Relaxed structures: P63/mmc C(0001) on Pm-3m CsAu(110)

10 cells of C(0001) on 2 of CsAu(110), with [1-100] along [001]; the film is strained by −1.0% and −3.0% in the plane and −0.1% along its normal. The learned potential PET-MAD placed the film on the substrate, for up to three pairs of terminations. DFT then relaxed up to 6 Å on each side of the interface, with the rest of the substrate held and the rest of the film rigid, and the same atoms of each slab alone.

The strained slab of P63/mmc C(0001) alone (C80), relaxed in r2SCAN+rVV10:
80
Lattice="4.2097 0 0 0 11.907 0 0 0 25.6" pbc="T T F"
C 0.834 1.836 7.406
C 3.643 1.837 7.407
C 1.54 0.633 7.526
C 2.941 0.632 7.528
C 1.538 3.044 7.465
C 2.938 3.045 7.466
C 0.834 4.234 7.678
C 3.644 4.233 7.679
C 0.838 11.357 7.779
C 3.647 11.357 7.778
C 1.539 5.408 7.966
C 2.941 5.406 7.967
C 1.546 10.187 8.066
C 2.944 10.184 8.064
C 0.834 6.589 8.219
C 3.644 6.588 8.219
C 1.541 7.79 8.34
C 2.941 7.79 8.344
C 0.838 9 8.283
C 3.648 8.997 8.283
C 0.56 1.42 10.938
C 1.96 1.42 10.941
C 2.666 2.625 10.933
C 4.065 2.626 10.928
C 2.666 0.228 11.114
C 4.066 0.226 11.116
C 0.562 3.82 11.088
C 1.961 3.82 11.088
C 2.668 4.999 11.334
C 4.067 4.998 11.332
C 0.564 10.956 11.362
C 1.963 10.957 11.366
C 0.562 6.178 11.568
C 1.962 6.18 11.568
C 2.667 9.775 11.596
C 4.065 9.777 11.592
C 2.664 7.377 11.715
C 4.064 7.373 11.712
C 0.56 8.579 11.724
C 1.96 8.58 11.726
C 1.271 0.247 14.907
C 2.669 0.247 14.907
C 0.564 1.438 14.907
C 3.376 1.438 14.907
C 1.271 2.628 14.907
C 2.669 2.629 14.907
C 0.564 3.819 14.907
C 3.376 3.819 14.907
C 1.271 5.01 14.907
C 2.669 5.01 14.907
C 0.564 6.201 14.907
C 3.376 6.2 14.907
C 1.271 7.391 14.907
C 2.669 7.391 14.907
C 0.564 8.582 14.907
C 3.376 8.582 14.907
C 1.271 9.772 14.907
C 2.669 9.773 14.907
C 0.564 10.963 14.907
C 3.376 10.963 14.907
C 2.621 0.243 18.446
C 4.019 0.243 18.445
C 0.516 1.434 18.446
C 1.914 1.434 18.445
C 2.621 2.625 18.446
C 4.019 2.625 18.445
C 0.516 3.815 18.446
C 1.914 3.816 18.445
C 2.621 5.006 18.446
C 4.019 5.006 18.445
C 0.516 6.197 18.446
C 1.914 6.197 18.445
C 2.621 7.387 18.446
C 4.019 7.388 18.445
C 0.516 8.578 18.446
C 1.914 8.578 18.445
C 2.621 9.769 18.446
C 4.019 9.769 18.445
C 0.516 10.96 18.446
C 1.914 10.96 18.445
